Relaxed structures from a DFT study of a Si dangling bond (backed by two Si and one O) near the interface of HfO2/SiO2 on Si(001)

They can include metastable forms and reference structures, such as a clean host or a free molecule. Learned potentials proposed many of the starting structures, and made any amorphous part.

A reaction's end (H6Hf33O130SSi122), relaxed in r2SCAN:
292
Lattice="10.8885 0 0 0 10.8885 0 1.0762 -0.3654 37.9438" pbc="T T T"
O 2.864 2.726 0.142
O 8.305 8.119 0.197
Si 4.032 3.865 0.276
Si 2.022 7.073 0.344
Si 9.461 9.264 0.253
Si 1.597 1.734 0.411
Si 7.2 6.965 0.493
Si 4.119 9.377 0.519
Si 7.52 1.799 0.567
Si 9.19 3.578 0.603
Si 0.253 8.155 1.529
Si 2.812 0.054 1.643
Si 5.676 2.784 1.641
Si 8.487 0.017 1.711
Si 3.028 5.477 1.704
Si 8.314 5.383 1.794
Si 5.645 8.16 1.792
Si 0.108 2.762 1.852
Si 4.278 1.384 2.979
Si 9.794 6.796 2.989
Si 1.518 9.528 3.014
Si 1.566 4.164 3.061
Si 7.045 9.572 3.057
Si 9.787 1.291 3.192
Si 6.929 4.1 3.155
Si 4.337 6.78 3.153
Si 5.633 0.027 4.387
Si 2.932 2.744 4.375
Si 8.352 2.703 4.438
Si 0.217 5.489 4.437
Si 2.911 8.186 4.394
Si 8.415 8.165 4.372
Si 5.649 5.45 4.547
Si 0.251 10.837 4.505
Si 1.61 1.375 5.788
Si 6.984 1.362 5.786
Si 4.252 4.073 5.815
Si 9.736 4.09 5.774
Si 1.567 6.842 5.789
Si 7.062 6.834 5.805
Si 4.287 9.542 5.766
Si 9.735 9.495 5.808
Si 8.361 -0.005 7.122
Si 0.216 2.728 7.134
Si 5.639 2.724 7.147
Si 2.911 5.47 7.142
Si 5.665 8.189 7.14
Si 2.953 0.018 7.162
Si 8.395 5.447 7.166
Si 0.207 8.156 7.172
Si 4.316 1.375 8.532
Si 9.719 1.36 8.481
Si 1.562 4.113 8.499
Si 7.001 4.081 8.503
Si 4.296 6.808 8.498
Si 9.744 6.804 8.544
Si 1.572 9.528 8.505
Si 7.027 9.544 8.512
Si 11.058 -0.022 9.836
Si 2.956 2.782 9.844
Si 5.693 0.021 9.878
Si 8.348 2.705 9.858
Si 5.65 5.444 9.869
Si 11.098 5.441 9.893
Si 2.953 8.179 9.864
Si 8.368 8.175 9.886
Si 1.563 1.378 11.082
Si 9.683 4.082 11.205
Si 1.585 6.819 11.226
Si 6.989 6.814 11.233
Si 4.353 9.534 11.209
Si 7.028 1.357 11.295
Si 4.318 4.103 11.281
Si 9.706 9.535 11.276
Si 2.967 0.084 12.414
Si 11.061 2.653 12.442
Si 2.965 5.513 12.614
Si 8.339 5.459 12.587
Si 5.68 8.181 12.643
Si 11.11 8.172 12.589
Si 8.329 -0.041 12.706
Si 5.678 2.727 12.668
Si 1.528 4.039 13.72
Si 1.668 9.606 13.76
Si 4.28 1.31 13.945
Si 9.786 1.323 13.938
Si 9.734 6.814 13.944
Si 7.012 4.119 14.041
Si 4.252 6.918 14.058
Si 7 9.481 14.168
Si 2.622 2.517 15.077
Si 10.94 5.181 15.086
Si 0.557 0.183 15.179
Si 8.729 2.966 15.199
Si 3.277 8.771 15.236
Si 5.847 5.765 15.322
Si 5.093 10.398 15.257
Si 8.239 7.845 15.471
O 1.567 1.39 15.624
O 9.846 4.081 15.69
O 7.058 6.763 15.777
H 0.845 5.808 16.166
O 3.051 3.341 16.411
O 8.175 2.186 16.524
O 11.195 10.244 16.577
H 5.368 -0.057 16.657
O 5.099 5.414 16.728
O 2.485 8.647 16.701
O 8.909 8.104 16.957
Si 1.28 9.359 17.55
O 6.47 3.559 17.887
Si 7.851 2.723 18.017
Si 2.585 3.386 17.961
O 10.022 5.915 17.986
O 1.06 3.98 18.082
Si 5.305 4.654 18.13
Si 9.78 7.505 18.2
O 11.22 8.243 18.238
O 9.217 3.475 18.51
O 2.678 1.898 18.561
O 3.82 4.214 18.645
Si 10.494 4.5 18.65
O 1.961 10.261 18.706
O 7.432 1.511 18.973
O 5.941 5.581 19.297
Si 2.067 0.769 19.527
O 8.994 7.742 19.628
O 0.567 1.295 19.887
O 6.666 10.077 19.98
O 10.719 4.76 20.219
Si 7.53 0.552 20.255
O 9.129 0.27 20.427
Si 6.382 5.196 20.811
O 2.934 0.595 20.873
Si 10.388 1.046 21.05
O 7.826 4.539 21.079
Si 9.192 8 21.222
Hf 5.995 8.81 21.313
O 5.28 4.163 21.439
O 6.379 6.671 21.51
O 7.08 1.215 21.648
O 10.363 8.964 21.574
O 3.249 5.765 21.658
Hf 9.713 4.476 21.829
O 10.027 2.429 21.895
O 4.142 8.24 21.875
O 9.318 6.592 22.078
O 1.544 7.704 22.142
O 7.854 8.582 22.054
O 2.843 3.152 22.166
Si 3.882 4.373 22.192
O 11.041 0.291 22.329
Si 3.008 7.193 22.363
O 5.385 10.29 22.571
Hf 3.143 1.044 22.788
O 11.287 4.825 23.143
Hf 0.686 9.242 23.116
Hf 7.579 6.649 23.333
O 2.577 9.963 23.282
Hf 6.573 0.86 23.534
O 4.898 1.971 23.577
O 1.584 1.822 23.733
O 3.834 4.61 23.849
O 6.466 5.02 23.817
O 8.855 4.875 23.947
Hf 10.428 1.551 23.952
O 8.402 1.996 24.002
O 3.341 7.216 24.038
O 5.875 7.627 24.036
Hf 4.432 9.203 24.119
Hf 1.838 3.837 24.172
Hf 10.423 6.04 24.735
O 11.455 7.834 24.651
O 10.621 10.608 24.719
O 8.723 7.46 24.79
O 6.216 10.156 24.883
O 3.713 0.346 25.045
Hf 7.495 3.617 25.009
Hf 5.034 5.933 24.98
O 10.991 3.084 25.253
O 6.575 1.681 25.542
O 1.374 5.489 25.465
Hf 4.535 2.211 25.714
O 2.71 3.019 25.897
O 5.579 4.02 25.925
Hf 2.153 7.326 26
O 3.708 8.783 26.018
O 6.692 6.28 26.325
O 3.758 6.034 26.503
O 8.594 9.77 26.521
O 9.779 5.999 26.608
Hf 6.813 -0.239 26.749
O 1.446 0.783 26.833
Hf 8.291 7.59 26.786
Hf 10.514 10.43 26.774
O 7.983 3.768 26.904
O 1.271 9.128 26.853
Hf 3.012 10.483 26.892
O 9.909 1.461 27.015
Hf 0.933 2.725 27.156
O 4.677 0.903 27.344
O 6.469 8.83 27.548
Hf 6.499 4.928 27.896
O 9.964 7.943 28.019
O 1.946 6.917 28.056
O 7.253 1.137 28.184
O 10.375 3.92 28.198
O 2.227 3.812 28.312
Hf 8.862 2.502 28.359
O 4.893 3.683 28.457
Hf 3.377 5.486 28.49
O 8.016 6.175 28.554
Hf 9.951 5.86 28.753
O 2.78 9.713 28.848
O 10.61 10.34 28.849
O 5.221 6.412 28.855
Hf 0.83 8.517 28.958
Hf 5.582 1.878 29.198
O 0.915 1.881 29.316
O 7.285 3.467 29.4
Hf 5.764 8.361 29.392
O 5.39 10.504 29.656
O 3.707 1.514 29.888
O 11.09 6.937 30.098
Hf 2.343 2.986 30.194
O 9.268 1.878 30.255
O 7.426 8.297 30.303
O 2.903 5.124 30.374
Hf 3.576 10.373 30.514
Hf 10.888 0.506 30.553
O 9.521 4.67 30.743
O 4.428 8.509 30.925
O 0.93 9.386 30.851
O 5.843 2.471 31.237
Hf 7.923 3.225 31.383
O 1.897 0.919 31.582
O 1.047 3.713 31.636
Si 7.768 8.397 31.879
Si 10.569 4.522 31.956
O 3.502 3.4 32.055
O 7.052 4.876 32.092
O 9.222 7.827 32.131
Hf 11.217 7.887 32.126
O 2.389 7.226 32.241
O 9.915 0.108 32.273
O 7.521 9.921 32.353
Si 4.81 2.587 32.501
Hf 2.508 5.213 32.45
O 7.819 1.693 32.624
O 11.23 5.831 32.618
O 6.571 7.537 32.645
O 3.078 9.843 32.647
Si 8.448 0.247 32.927
O 4.209 1.106 32.858
Si 2.679 0.489 32.963
O 4.726 5.981 32.97
Hf 4.076 7.995 32.984
O 9.77 3.603 33.07
Si 6.378 5.934 33.069
O 5.423 3.298 33.836
O 11.176 8.709 33.934
O 1.896 0.796 34.308
O 2.387 5.15 34.419
O 7.156 5.858 34.508
O 8.315 0.101 34.557
S 5.497 9.646 34.636
Si 9.992 3.469 34.727
O 3.281 7.588 34.793
O 11.509 2.907 35.087
O 9.195 7.499 35.238
H 6.263 8.675 35.164
O 3.492 2.522 35.336
O 8.802 2.547 35.274
O 9.625 4.943 35.273
Si 1.95 1.966 35.441
Si 5.112 2.817 35.375
Si 2.354 6.413 35.426
Si 10.716 8.126 35.355
Si 8.459 6.071 35.468
H 4.521 9.432 35.538
Si 7.84 1.273 35.566
O 6.235 1.63 35.552
O 11.728 6.92 35.732
O 5.409 3.837 36.617
O 10.798 9.208 36.599
O 1.863 1.265 36.905
O 2.831 5.904 36.901
O 7.842 6.004 36.974
O 8.182 0.784 37.059
H 10.749 3.642 37.219
H 5.936 9.652 37.347
O 4.139 7.905 37.845

A reaction's end (H6Hf33O130SSi122), relaxed in r2SCAN:
292
Lattice="10.8885 0 0 0 10.8885 0 1.0762 -0.3654 37.9438" pbc="T T T"
O 2.868 2.696 0.13
O 2.908 8.153 0.056
O 8.436 7.975 0.21
Si 4.029 3.837 0.285
Si 9.487 9.216 0.269
Si 1.587 1.724 0.403
Si 1.903 6.925 0.41
Si 3.987 9.329 0.354
Si 7.224 6.927 0.473
Si 7.521 1.807 0.565
Si 9.185 3.576 0.612
Si 2.789 0.018 1.601
Si 5.666 2.754 1.648
Si 0.215 8.097 1.589
Si 5.63 8.201 1.64
Si 8.472 -0.012 1.681
Si 3.003 5.4 1.74
Si 0.098 2.743 1.848
Si 8.279 5.349 1.819
Si 4.249 1.345 2.957
Si 9.743 6.764 3.022
Si 1.514 9.5 3.008
Si 7.006 9.554 3.009
Si 1.543 4.116 3.094
Si 4.335 6.808 3.07
Si 9.768 1.263 3.172
Si 6.901 4.068 3.17
Si 5.61 0.001 4.366
Si 2.913 2.697 4.38
Si 8.336 2.673 4.434
Si 0.193 5.462 4.448
Si 8.362 8.148 4.364
Si 2.911 8.166 4.374
Si 5.618 5.465 4.509
Si 0.233 10.811 4.489
Si 1.586 1.341 5.791
Si 6.963 1.335 5.773
Si 4.232 4.067 5.786
Si 9.715 4.061 5.777
Si 1.558 6.823 5.773
Si 7.029 6.816 5.802
Si 4.273 9.519 5.759
Si 9.705 9.477 5.787
Si 8.341 -0.026 7.114
Si 5.621 2.715 7.124
Si 11.086 2.703 7.134
Si 2.892 5.449 7.131
Si 5.642 8.17 7.141
Si 2.935 -0.009 7.158
Si 8.372 5.428 7.157
Si 11.076 8.139 7.15
Si 9.698 1.338 8.477
Si 4.299 1.363 8.515
Si 1.545 4.094 8.492
Si 6.981 4.061 8.495
Si 4.274 6.787 8.493
Si 9.728 6.787 8.529
Si 1.551 9.505 8.496
Si 7.01 9.525 8.507
Si 11.041 -0.042 9.83
Si 2.941 2.765 9.836
Si 5.677 0.01 9.867
Si 8.331 2.689 9.852
Si 5.632 5.426 9.862
Si 11.081 5.425 9.884
Si 2.931 8.159 9.857
Si 8.354 8.156 9.878
Si 1.547 1.361 11.075
Si 9.667 4.066 11.198
Si 1.568 6.802 11.221
Si 6.975 6.796 11.225
Si 4.336 9.52 11.197
Si 7.011 1.341 11.29
Si 4.302 4.086 11.275
Si 9.692 9.517 11.27
Si 2.951 0.069 12.408
Si 11.047 2.639 12.435
Si 8.325 5.443 12.582
Si 2.951 5.498 12.608
Si 5.666 8.167 12.632
Si 11.097 8.158 12.586
Si 8.316 -0.055 12.7
Si 5.664 2.713 12.664
Si 1.516 4.024 13.714
Si 1.654 9.592 13.757
Si 4.266 1.296 13.938
Si 9.773 1.309 13.933
Si 9.72 6.799 13.939
Si 6.999 4.104 14.04
Si 4.24 6.905 14.052
Si 6.989 9.466 14.16
Si 2.613 2.505 15.073
Si 10.928 5.167 15.079
Si 0.547 0.173 15.176
Si 8.718 2.952 15.197
Si 3.267 8.76 15.232
Si 5.082 10.386 15.248
Si 5.837 5.755 15.318
Si 8.23 7.833 15.467
O 1.556 1.38 15.622
O 9.835 4.069 15.686
O 7.049 6.751 15.774
H 0.834 5.795 16.158
O 3.047 3.329 16.406
O 8.172 2.175 16.528
H 5.356 -0.069 16.649
O 11.189 10.239 16.579
O 5.09 5.41 16.726
O 2.482 8.644 16.701
O 8.902 8.094 16.953
Si 1.276 9.355 17.551
O 6.474 3.564 17.882
Si 7.851 2.722 18.017
Si 2.585 3.379 17.957
O 10.02 5.91 17.986
O 1.061 3.975 18.079
Si 5.304 4.653 18.128
Si 9.777 7.501 18.197
O 11.217 8.238 18.236
O 9.219 3.471 18.51
O 2.676 1.891 18.56
O 3.82 4.205 18.642
Si 10.495 4.497 18.648
O 1.956 10.257 18.711
O 7.425 1.52 18.984
O 5.938 5.58 19.296
Si 2.067 0.765 19.529
O 8.996 7.743 19.628
O 0.569 1.294 19.895
O 6.665 10.084 19.99
O 10.724 4.758 20.217
Si 7.53 0.559 20.264
O 9.128 0.276 20.431
Si 6.388 5.203 20.808
O 2.934 0.597 20.878
Si 10.387 1.05 21.056
O 7.833 4.547 21.078
Si 9.201 8.005 21.221
Hf 6 8.816 21.323
O 5.289 4.17 21.442
O 6.387 6.677 21.508
O 10.374 8.967 21.572
O 7.085 1.22 21.66
O 3.257 5.774 21.662
Hf 9.72 4.481 21.828
O 10.03 2.435 21.899
O 4.145 8.249 21.871
O 9.328 6.597 22.079
O 7.864 8.587 22.055
O 2.856 3.159 22.171
Si 3.893 4.383 22.195
O 1.55 7.71 22.151
O 11.033 0.294 22.339
Si 3.015 7.202 22.367
O 5.391 10.297 22.583
Hf 3.154 1.051 22.79
O 11.295 4.83 23.143
Hf 0.693 9.25 23.119
Hf 7.588 6.657 23.332
O 2.584 9.972 23.288
Hf 6.582 0.864 23.547
O 4.909 1.978 23.588
O 1.591 1.827 23.729
O 6.474 5.029 23.818
O 3.843 4.621 23.851
O 8.863 4.883 23.95
Hf 10.437 1.555 23.96
O 8.412 2.001 24.01
O 3.35 7.229 24.042
O 5.883 7.638 24.03
Hf 4.437 9.214 24.129
Hf 1.848 3.844 24.171
Hf 10.433 6.051 24.731
O 11.463 7.848 24.657
O 10.639 10.618 24.736
O 8.733 7.473 24.786
O 6.221 10.163 24.901
Hf 7.505 3.626 25.011
Hf 5.045 5.945 24.98
O 3.72 0.354 25.056
O 11.004 3.09 25.257
O 1.384 5.499 25.461
O 6.585 1.691 25.551
Hf 4.547 2.218 25.723
O 2.721 3.027 25.895
O 5.59 4.032 25.93
Hf 2.157 7.337 26.004
O 3.719 8.79 26.029
O 6.703 6.294 26.32
O 3.763 6.047 26.501
O 8.604 9.791 26.523
O 9.796 6.017 26.605
Hf 6.818 -0.229 26.767
O 1.461 0.793 26.849
Hf 8.302 7.608 26.783
Hf 10.524 10.436 26.79
O 8.002 3.78 26.901
O 1.287 9.14 26.866
Hf 3.026 10.492 26.904
O 9.931 1.47 27.032
Hf 0.946 2.734 27.155
O 4.697 0.907 27.353
O 6.502 8.833 27.568
Hf 6.516 4.938 27.891
O 9.982 7.971 28.012
O 1.943 6.921 28.062
O 7.272 1.152 28.195
O 10.398 3.935 28.196
O 2.251 3.816 28.309
Hf 8.883 2.518 28.371
O 4.911 3.686 28.456
Hf 3.386 5.498 28.482
O 8.032 6.195 28.543
Hf 9.966 5.88 28.745
O 5.231 6.41 28.845
O 2.788 9.727 28.863
O 10.63 10.355 28.877
Hf 0.846 8.536 28.974
Hf 5.604 1.898 29.208
O 0.943 1.888 29.341
O 7.309 3.494 29.398
Hf 5.772 8.348 29.404
O 5.413 10.501 29.663
O 3.737 1.521 29.898
O 11.077 6.969 30.111
Hf 2.374 2.997 30.187
O 9.296 1.911 30.265
O 2.91 5.152 30.367
O 7.391 8.224 30.378
Hf 3.608 10.372 30.526
Hf 10.915 0.519 30.581
O 9.549 4.702 30.722
O 4.419 8.493 30.914
O 0.953 9.391 30.883
O 5.862 2.532 31.236
Hf 7.941 3.277 31.384
O 1.96 0.882 31.608
O 1.069 3.722 31.628
Si 10.594 4.539 31.934
Si 7.726 8.433 31.945
O 3.511 3.416 32.042
O 7.08 4.961 32.054
Hf 11.183 7.903 32.139
O 9.192 7.88 32.201
O 9.896 0.119 32.269
O 2.411 7.252 32.273
O 7.476 9.982 32.314
Hf 2.529 5.222 32.441
Si 4.838 2.643 32.506
O 7.824 1.74 32.614
O 11.254 5.847 32.603
O 3.234 9.871 32.721
O 6.524 7.615 32.769
Si 8.423 0.28 32.915
O 4.271 1.164 32.899
O 4.734 5.981 32.938
Si 2.764 0.511 32.995
O 9.783 3.624 33.038
Hf 4.066 7.984 33.005
Si 6.385 5.962 33.082
O 5.418 3.399 33.831
O 11.211 8.735 33.941
O 1.938 0.802 34.316
O 2.437 5.176 34.405
O 8.284 0.117 34.54
O 7.198 5.832 34.492
Si 10.017 3.478 34.697
O 3.384 7.586 34.839
O 11.533 2.92 35.055
O 8.824 2.56 35.227
O 9.676 4.952 35.247
O 9.249 7.487 35.227
O 3.498 2.566 35.33
Si 1.969 1.987 35.435
Si 5.117 2.87 35.362
Si 8.498 6.065 35.449
Si 2.414 6.411 35.444
Si 10.76 8.131 35.359
Si 7.833 1.31 35.532
O 6.244 1.693 35.47
O 11.796 6.944 35.711
H 4.216 10.016 36.176
S 5.524 9.726 36.34
O 5.411 3.85 36.636
H 8.044 8.915 36.621
O 10.828 9.19 36.621
O 1.859 1.282 36.893
O 2.799 5.818 36.914
O 8.173 0.871 37.036
O 7.885 5.97 36.95
H 7.975 9.514 37.053
H 10.726 3.644 37.221

A reaction's end (H6Hf33O130SSi122), relaxed in HSE06:
292
Lattice="10.8885 0 0 0 10.8885 0 1.0762 -0.3654 37.9438" pbc="T T T"
O 2.865 2.701 0.173
O 8.31 8.103 0.236
Si 4.034 3.834 0.298
Si 9.464 9.245 0.275
Si 1.598 1.711 0.428
Si 2.042 7.074 0.356
Si 7.196 6.959 0.518
Si 7.514 1.783 0.591
Si 9.179 3.557 0.638
Si 4.128 9.377 0.576
Si 0.263 8.142 1.544
Si 2.802 0.043 1.678
Si 8.485 -0.004 1.725
Si 5.673 2.763 1.669
Si 3.029 5.46 1.711
Si 8.307 5.37 1.813
Si 5.647 8.143 1.831
Si 0.107 2.742 1.867
Si 4.275 1.368 3.003
Si 9.798 6.781 2.997
Si 1.512 9.514 3.038
Si 1.566 4.15 3.069
Si 7.049 9.558 3.08
Si 9.784 1.273 3.203
Si 6.925 4.086 3.172
Si 4.334 6.755 3.171
Si 5.633 0.012 4.401
Si 2.93 2.734 4.386
Si 8.351 2.688 4.444
Si 0.217 5.474 4.443
Si 8.421 8.149 4.383
Si 2.91 8.169 4.404
Si 0.245 10.821 4.521
Si 5.646 5.431 4.565
Si 6.984 1.35 5.792
Si 1.607 1.362 5.794
Si 4.248 4.057 5.827
Si 9.735 4.076 5.776
Si 1.565 6.827 5.794
Si 7.063 6.82 5.81
Si 4.286 9.526 5.772
Si 9.733 9.48 5.82
Si 8.359 -0.017 7.125
Si 0.214 2.716 7.135
Si 2.909 5.458 7.145
Si 5.665 8.175 7.141
Si 2.952 0.005 7.162
Si 5.638 2.709 7.152
Si 8.396 5.433 7.166
Si 0.208 8.142 7.176
Si 9.717 1.348 8.479
Si 4.314 1.361 8.532
Si 1.559 4.101 8.496
Si 7 4.068 8.5
Si 4.295 6.797 8.495
Si 9.744 6.791 8.543
Si 1.573 9.516 8.502
Si 7.025 9.533 8.51
Si 11.057 -0.034 9.828
Si 2.954 2.771 9.837
Si 5.693 0.009 9.873
Si 8.348 2.694 9.852
Si 5.649 5.433 9.859
Si 11.098 5.428 9.888
Si 2.954 8.17 9.857
Si 8.367 8.163 9.878
Si 1.561 1.367 11.07
Si 9.683 4.072 11.194
Si 1.586 6.81 11.215
Si 6.986 6.804 11.219
Si 4.354 9.523 11.201
Si 7.027 1.346 11.286
Si 4.317 4.093 11.269
Si 9.706 9.525 11.263
Si 2.968 0.076 12.398
Si 11.059 2.642 12.425
Si 2.968 5.507 12.599
Si 8.338 5.452 12.567
Si 5.681 8.169 12.629
Si 11.11 8.163 12.572
Si 8.329 -0.052 12.69
Si 5.676 2.718 12.652
Si 1.529 4.032 13.695
Si 1.669 9.597 13.739
Si 4.279 1.302 13.926
Si 9.784 1.313 13.919
Si 9.73 6.807 13.921
Si 7.011 4.114 14.017
Si 4.255 6.91 14.044
Si 7.003 9.468 14.146
Si 2.62 2.511 15.054
Si 10.934 5.17 15.053
Si 0.559 0.177 15.152
Si 8.723 2.959 15.172
Si 3.281 8.767 15.211
Si 5.096 10.388 15.226
Si 5.854 5.759 15.305
Si 8.242 7.838 15.454
O 1.564 1.385 15.586
O 9.839 4.074 15.648
O 7.062 6.757 15.752
H 0.831 5.791 16.14
O 3.037 3.332 16.392
O 8.17 2.19 16.502
H 5.373 -0.074 16.627
O 11.207 10.246 16.553
O 5.117 5.402 16.711
O 2.498 8.656 16.679
O 8.913 8.097 16.938
Si 1.292 9.365 17.526
Si 2.578 3.389 17.941
O 6.468 3.546 17.884
Si 7.856 2.723 17.996
O 10.037 5.926 17.979
O 1.062 3.992 18.071
Si 5.308 4.645 18.115
Si 9.792 7.514 18.182
O 11.229 8.251 18.209
O 2.659 1.906 18.549
O 9.215 3.49 18.475
O 3.82 4.21 18.615
Si 10.494 4.506 18.635
O 1.967 10.267 18.685
O 7.457 1.511 18.958
O 5.937 5.567 19.287
Si 2.06 0.771 19.511
O 9.018 7.759 19.614
O 11.445 1.277 19.878
O 6.661 10.087 19.966
Si 7.528 0.556 20.244
O 10.702 4.746 20.206
O 9.121 0.27 20.437
Si 6.371 5.198 20.805
O 2.926 0.61 20.857
Si 10.384 1.044 21.046
O 7.81 4.546 21.088
Si 9.192 8 21.212
Hf 5.989 8.812 21.291
O 5.264 4.177 21.438
O 6.364 6.674 21.496
O 7.067 1.221 21.631
O 10.35 8.96 21.602
O 3.239 5.781 21.665
Hf 9.704 4.479 21.821
O 10.027 2.428 21.887
O 4.144 8.249 21.872
O 7.845 8.57 22.027
O 9.308 6.589 22.06
O 1.55 7.726 22.143
O 2.837 3.171 22.171
Si 3.873 4.391 22.195
O 11.038 0.296 22.326
Si 3.009 7.21 22.365
O 5.408 10.277 22.568
Hf 3.126 1.058 22.771
O 11.266 4.824 23.144
Hf 0.69 9.255 23.121
Hf 7.57 6.654 23.318
O 2.586 9.98 23.273
Hf 6.569 0.868 23.519
O 4.882 1.958 23.564
O 1.574 1.84 23.718
O 3.829 4.623 23.848
O 6.461 5.031 23.823
Hf 10.427 1.565 23.943
O 8.845 4.886 23.94
O 8.396 2.008 23.995
O 3.341 7.232 24.037
O 5.872 7.628 24.038
Hf 4.436 9.214 24.117
Hf 1.831 3.85 24.174
Hf 10.414 6.052 24.726
O 11.451 7.847 24.651
O 10.625 10.632 24.721
O 8.716 7.457 24.779
O 6.212 10.176 24.884
Hf 7.488 3.629 25.011
Hf 5.033 5.939 24.986
O 3.704 0.353 25.055
O 10.993 3.085 25.254
O 6.564 1.699 25.519
O 1.366 5.505 25.451
Hf 4.527 2.212 25.698
O 2.703 3.027 25.89
O 5.573 4.028 25.926
Hf 2.149 7.336 26.002
O 3.698 8.796 26.013
O 6.687 6.29 26.329
O 3.749 6.048 26.504
O 8.598 9.78 26.516
O 9.776 6.015 26.602
Hf 6.818 -0.226 26.745
O 1.447 0.793 26.846
Hf 8.292 7.597 26.78
Hf 10.518 10.449 26.776
O 7.97 3.775 26.908
O 1.271 9.141 26.859
Hf 3.011 10.491 26.898
O 9.915 1.476 27.031
Hf 0.93 2.731 27.16
O 4.677 0.923 27.338
O 6.481 8.849 27.553
Hf 6.499 4.943 27.899
O 9.966 7.947 28.016
O 1.939 6.923 28.054
O 7.246 1.158 28.173
O 10.371 3.933 28.2
O 2.228 3.814 28.316
Hf 8.858 2.517 28.366
O 4.899 3.706 28.471
Hf 3.374 5.492 28.491
O 8.019 6.188 28.549
Hf 9.953 5.879 28.745
O 10.613 10.347 28.849
O 5.212 6.431 28.851
O 2.779 9.721 28.856
Hf 0.826 8.529 28.96
Hf 5.58 1.893 29.197
O 0.911 1.894 29.332
O 7.285 3.478 29.409
Hf 5.765 8.376 29.393
O 5.387 10.517 29.643
O 3.712 1.528 29.891
O 11.081 6.951 30.098
Hf 2.343 2.997 30.202
O 9.255 1.877 30.254
O 7.418 8.306 30.316
O 2.897 5.124 30.372
Hf 3.581 10.391 30.515
Hf 10.884 0.514 30.556
O 9.528 4.659 30.773
O 4.441 8.534 30.931
O 0.911 9.396 30.854
O 5.85 2.476 31.247
Hf 7.922 3.243 31.389
O 1.903 0.925 31.585
O 1.061 3.724 31.654
Si 7.769 8.418 31.886
Si 10.582 4.523 31.979
O 3.516 3.415 32.054
O 7.055 4.889 32.115
O 9.226 7.861 32.132
Hf 11.216 7.893 32.133
O 2.399 7.237 32.239
O 9.921 0.13 32.288
O 7.524 9.948 32.344
Si 4.813 2.595 32.506
Hf 2.52 5.228 32.454
O 7.836 1.716 32.636
O 11.242 5.841 32.615
O 3.087 9.86 32.633
O 6.589 7.557 32.665
Si 8.454 0.267 32.924
O 4.212 1.115 32.86
Si 2.685 0.499 32.967
O 4.741 6.01 32.98
Hf 4.074 8.017 32.989
O 9.803 3.615 33.107
Si 6.39 5.957 33.086
O 5.413 3.291 33.852
O 11.174 8.693 33.952
O 1.894 0.81 34.305
O 2.395 5.165 34.421
O 7.161 5.868 34.525
O 8.275 0.09 34.556
H 6.558 9.782 34.568
Si 10.008 3.467 34.759
O 3.272 7.6 34.79
S 5.289 9.494 34.915
O 11.52 2.905 35.132
O 8.827 2.519 35.276
O 9.607 4.925 35.319
O 9.208 7.483 35.26
O 3.494 2.508 35.358
Si 5.112 2.791 35.385
Si 2.363 6.422 35.432
Si 10.723 8.112 35.374
O 6.236 1.599 35.53
Si 1.956 1.951 35.463
Si 8.456 6.069 35.495
Si 7.843 1.274 35.577
H 5.609 8.373 35.576
O 11.737 6.912 35.749
O 5.424 3.788 36.639
O 10.797 9.188 36.623
O 1.875 1.241 36.919
O 2.856 5.924 36.903
O 7.83 6.016 36.995
O 8.173 0.795 37.072
H 10.726 3.612 37.249
H 5.978 9.674 37.445
O 4.173 7.896 37.881
